Relaxed structures: F-43m HoAuSn(110) on F-43m InP(110)

3 cells of HoAuSn(110) on 4 of InP(110), with [1-1-2] along [1-10]; the film is strained by +2.4% and +2.4% in the plane and −2.0% along its normal. The learned potential PET-MAD placed the film on the substrate, for up to three pairs of terminations. DFT then relaxed up to 6 Å on each side of the interface, with the rest of the substrate held and the rest of the film rigid, and the same atoms of each slab alone.

The interface (30 Au, 30 Ho, 44 In, 44 P and 30 Sn atoms), relaxed in r2SCAN+rVV10:
178
Lattice="8.3241 0 0 0 11.772 0 0 0 57.6" pbc="T T F"
P 2.079 4.235 6.689
P 6.241 4.235 6.689
P 2.079 10.121 6.689
P 6.241 10.121 6.689
In 4.16 5.468 7.35
In 8.322 5.468 7.35
In 4.16 11.354 7.35
In 8.322 11.354 7.35
In 2.084 2.93 8.909
In 6.246 2.93 8.909
In 2.084 8.816 8.909
In 6.246 8.816 8.909
P 0.002 1.466 9.009
P 4.164 1.466 9.009
P 0.002 7.352 9.009
P 4.164 7.352 9.009
P 2.082 4.383 11.043
P 6.244 4.383 11.043
P 2.082 10.269 11.043
P 6.244 10.269 11.043
In 0.002 5.865 11.103
In 4.164 5.865 11.103
In 0.002 11.752 11.103
In 4.164 11.752 11.103
P 0 1.472 13.149
P 4.162 1.472 13.149
In 2.081 2.943 13.149
In 6.243 2.943 13.149
P 0 7.358 13.149
P 4.162 7.358 13.149
In 2.081 8.829 13.149
In 6.243 8.829 13.149
In 0 0 15.23
In 4.162 0 15.23
P 2.081 4.415 15.23
P 6.243 4.415 15.23
In 0 5.886 15.23
In 4.162 5.886 15.23
P 2.081 10.3 15.23
P 6.243 10.3 15.23
P 0 1.472 17.311
P 4.162 1.472 17.311
In 2.081 2.943 17.311
In 6.243 2.943 17.311
P 0 7.358 17.311
P 4.162 7.358 17.311
In 2.081 8.829 17.311
In 6.243 8.829 17.311
In 0 0 19.392
In 4.162 0 19.392
P 2.081 4.415 19.392
P 6.243 4.415 19.392
In 0 5.886 19.392
In 4.162 5.886 19.392
P 2.081 10.3 19.392
P 6.243 10.3 19.392
P 0 1.472 21.473
P 4.162 1.472 21.473
In 2.081 2.943 21.473
In 6.243 2.943 21.473
P 0 7.358 21.473
P 4.162 7.358 21.473
In 2.081 8.829 21.473
In 6.243 8.829 21.473
In 4.226 0 23.539
P 6.24 4.48 23.547
In 0.036 5.888 23.547
P 2.109 10.355 23.532
In 8.247 11.661 23.467
P 2.089 4.378 23.576
In 4.132 5.917 23.586
P 6.197 10.17 23.632
P 8.155 1.419 25.45
In 2.006 2.717 25.534
P 0.123 7.504 25.545
P 4.237 1.47 25.601
In 6.217 3.08 25.674
In 2.167 9.034 25.695
P 4.063 7.314 25.768
In 6.227 8.71 25.787
In 0.274 6.021 27.528
In 8.215 0.266 27.677
P 1.788 3.851 27.734
P 6.293 4.756 27.66
In 3.72 5.544 27.653
In 4.401 0.233 27.83
P 2.186 10.502 27.82
P 6.17 10.043 28.006
Ho 7.938 3.939 29.721
Ho 4.761 8.245 29.833
Sn 1.886 6.497 29.941
Ho 2.054 0.418 30.01
Sn 4.929 2.148 30.045
Au 5.064 5.05 30.024
Au 2 9.259 30.06
Au 7.604 1.182 30.162
Sn 7.642 10.146 30.246
Ho 3.426 4.201 32.215
Sn 6.235 6.165 32.227
Au 3.419 1.308 32.345
Sn 0.67 2.264 32.336
Au 0.66 5.175 32.256
Ho 0.585 8.11 32.342
Au 6.106 9.048 32.269
Sn 3.397 10.124 32.296
Ho 6.094 0.222 32.395
Ho 1.993 0.263 34.592
Au 7.576 1.269 34.593
Sn 4.811 2.255 34.591
Ho 7.543 4.187 34.592
Au 4.801 5.193 34.593
Sn 2.037 6.179 34.591
Ho 4.768 8.111 34.592
Au 2.027 9.117 34.593
Sn 7.586 10.103 34.591
Ho 6.155 0.263 36.892
Au 3.414 1.269 36.893
Sn 0.649 2.255 36.891
Ho 3.381 4.187 36.892
Au 0.639 5.193 36.893
Sn 6.199 6.179 36.891
Ho 0.606 8.111 36.892
Au 6.189 9.117 36.893
Sn 3.424 10.103 36.891
Ho 1.993 0.263 39.192
Au 7.576 1.269 39.193
Sn 4.811 2.255 39.191
Ho 7.543 4.187 39.192
Au 4.801 5.193 39.193
Sn 2.037 6.179 39.191
Ho 4.768 8.111 39.192
Au 2.027 9.117 39.193
Sn 7.586 10.103 39.191
Ho 6.155 0.263 41.492
Au 3.414 1.269 41.492
Sn 0.649 2.255 41.49
Ho 3.381 4.187 41.492
Au 0.639 5.193 41.492
Sn 6.199 6.179 41.49
Ho 0.606 8.111 41.492
Au 6.189 9.117 41.492
Sn 3.424 10.103 41.49
Ho 1.993 0.263 43.791
Au 7.576 1.269 43.792
Sn 4.811 2.255 43.79
Ho 7.543 4.187 43.791
Au 4.801 5.193 43.792
Sn 2.037 6.179 43.79
Ho 4.768 8.111 43.791
Au 2.027 9.117 43.792
Sn 7.586 10.103 43.79
Ho 6.155 0.263 46.091
Au 3.414 1.269 46.092
Sn 0.649 2.255 46.09
Ho 3.381 4.187 46.091
Au 0.639 5.193 46.092
Sn 6.199 6.179 46.09
Ho 0.606 8.111 46.091
Au 6.189 9.117 46.092
Sn 3.424 10.103 46.09
Ho 2.008 0.274 48.439
Au 7.601 1.285 48.402
Sn 4.834 2.272 48.429
Ho 7.557 4.198 48.439
Au 4.826 5.209 48.402
Sn 2.059 6.196 48.429
Ho 4.783 8.122 48.439
Au 2.051 9.133 48.402
Sn 7.609 10.12 48.429
Ho 6.17 0.28 50.693
Au 3.336 1.223 50.708
Ho 3.395 4.204 50.693
Au 0.561 5.147 50.708
Ho 0.62 8.127 50.693
Au 6.111 9.071 50.708
Sn 0.65 2.263 50.868
Sn 6.199 6.187 50.868
Sn 3.424 10.111 50.868

The strained slab of F-43m HoAuSn(110) alone (30 Au, 30 Ho and 30 Sn atoms), relaxed in r2SCAN+rVV10:
90
Lattice="8.3241 0 0 0 11.772 0 0 0 34.56" pbc="T T F"
Sn 4.795 2.251 6.81
Sn 2.021 6.176 6.811
Sn 7.571 10.1 6.811
Ho 1.988 0.265 6.995
Ho 7.537 4.188 6.996
Ho 4.762 8.112 6.996
Au 7.534 1.247 7.082
Au 4.759 5.171 7.083
Au 1.985 9.096 7.083
Ho 6.143 0.258 9.236
Au 3.406 1.263 9.244
Sn 0.671 2.275 9.227
Ho 3.368 4.182 9.236
Au 0.631 5.187 9.244
Sn 6.22 6.199 9.227
Ho 0.593 8.105 9.236
Au 6.181 9.111 9.244
Sn 3.446 10.123 9.227
Ho 1.997 0.268 11.532
Au 7.58 1.274 11.533
Sn 4.815 2.26 11.531
Ho 7.546 4.192 11.532
Au 4.805 5.198 11.533
Sn 2.04 6.184 11.531
Ho 4.772 8.116 11.532
Au 2.03 9.122 11.533
Sn 7.59 10.108 11.531
Ho 6.159 0.268 13.832
Au 3.417 1.274 13.832
Sn 0.653 2.26 13.83
Ho 3.384 4.192 13.832
Au 0.643 5.198 13.832
Sn 6.202 6.184 13.83
Ho 0.609 8.116 13.832
Au 6.192 9.122 13.832
Sn 3.428 10.108 13.83
Ho 1.997 0.268 16.131
Au 7.58 1.274 16.132
Sn 4.815 2.26 16.13
Ho 7.546 4.192 16.131
Au 4.805 5.198 16.132
Sn 2.04 6.184 16.13
Ho 4.772 8.116 16.131
Au 2.03 9.122 16.132
Sn 7.59 10.108 16.13
Ho 6.159 0.268 18.431
Au 3.417 1.274 18.432
Sn 0.653 2.26 18.43
Ho 3.384 4.192 18.431
Au 0.643 5.198 18.432
Sn 6.202 6.184 18.43
Ho 0.609 8.116 18.431
Au 6.192 9.122 18.432
Sn 3.428 10.108 18.43
Ho 1.997 0.268 20.731
Au 7.58 1.274 20.732
Sn 4.815 2.26 20.73
Ho 7.546 4.192 20.731
Au 4.805 5.198 20.732
Sn 2.04 6.184 20.73
Ho 4.772 8.116 20.731
Au 2.03 9.122 20.732
Sn 7.59 10.108 20.73
Ho 6.159 0.268 23.031
Au 3.417 1.274 23.032
Sn 0.653 2.26 23.029
Ho 3.384 4.192 23.031
Au 0.643 5.198 23.032
Sn 6.202 6.184 23.029
Ho 0.609 8.116 23.031
Au 6.192 9.122 23.032
Sn 3.428 10.108 23.029
Au 7.604 1.29 25.342
Au 4.829 5.214 25.342
Au 2.055 9.138 25.342
Ho 2.012 0.279 25.379
Sn 4.838 2.277 25.369
Ho 7.561 4.203 25.379
Sn 2.063 6.201 25.369
Ho 4.786 8.127 25.379
Sn 7.612 10.125 25.369
Ho 6.173 0.284 27.632
Au 3.339 1.228 27.647
Ho 3.399 4.208 27.632
Au 0.565 5.152 27.647
Ho 0.624 8.132 27.632
Au 6.114 9.076 27.647
Sn 0.653 2.268 27.807
Sn 6.203 6.192 27.807
Sn 3.428 10.116 27.807
